Tetragonal RbNaCuBr4 from first principles

RbNaCuBr4 was derived from RbKCuBr4 (I-4m2; itself a randomly generated crystal) by replacing K by Na.

How was it computed?
We optimised the atoms and lattice with plane-wave PBEsol in our DFT code, keeping the symmetry. For comparison we relaxed it with the machine-learned potential PET-OMat-S.

Computing times, on virtual CPUs of a shared Intel Xeon (Granite Rapids) server
Method | k-points | Work | Runs | Total CPU time
PBEsol (our DFT code) | 6×6×6 | 3 cells of 7 atoms, relaxed, some with phonons | 78 | 4.3 h
r2SCAN (our DFT code) | 6×6×6 | 3 cells of 7 atoms, relaxed | 22 | 50 min
HSE06 (our DFT code) | 4×4×4 | 3 cells of 7 atoms, fixed geometry | 3 | 44 min
PET-OMat-S | n/a | 3 cells of 7 atoms, relaxed, some with phonons and elastic constants | 60 | under 20 s
This crystal was computed as one of a series. A total includes any relaxation, mostly from another method's geometry, and further runs for band edges, spin states, other properties or references, whose cells and meshes can differ.

A machine-learned potential finds that this structure, once disturbed, distorts and gains at least 42 meV per atom. PBEsol: This metal's phonons change too much with the k-mesh or smearing to give. PBEsol often misses the gap of magnetic compounds like this one. The formation energy's elemental references include the Br2 molecule. The spins were started parallel, and another order may lie lower.

What does the calculation predict?
Property | Method and value
Formation energy (eV/atom) | PBEsol gives −1.044, PET-OMat-S gives −1.090
Spin moment per atom (μB) | PBEsol gives 0.06
Volume per atom (Å³) | PBEsol gives 35.39, PET-OMat-S gives 38.18

It has no band gap in PBEsol, and the states at the Fermi level are mainly Br p and Cu d. In GPAW, PBEsol gives a spin moment per atom of 0.00 μB. r2SCAN in our DFT code disagrees on the band gap, giving 0.32 eV.

What is known of its stability?
At 0 K, PBEsol finds a vibration that is very soft or unstable.

Where are the atoms?
The crystal is tetragonal (I-4m2). Its primitive cell in JSON:
{"lattice_angstrom": [[-3.7209, 3.7209, 4.4732], [3.7209, -3.7209, 4.4732], [3.7209, 3.7209, -4.4732]], "species": ["Na", "Cu", "Br", "Br", "Br", "Br", "Rb"], "fractional": [[0.5, 0.5, 0.0], [0.0, 0.0, 0.0], [0.2279, 0.2279, 0.4557], [0.7721, 0.7721, 0.5443], [0.7721, 0.2279, 0.0], [0.2279, 0.7721, 0.0], [0.25, 0.75, 0.5]]}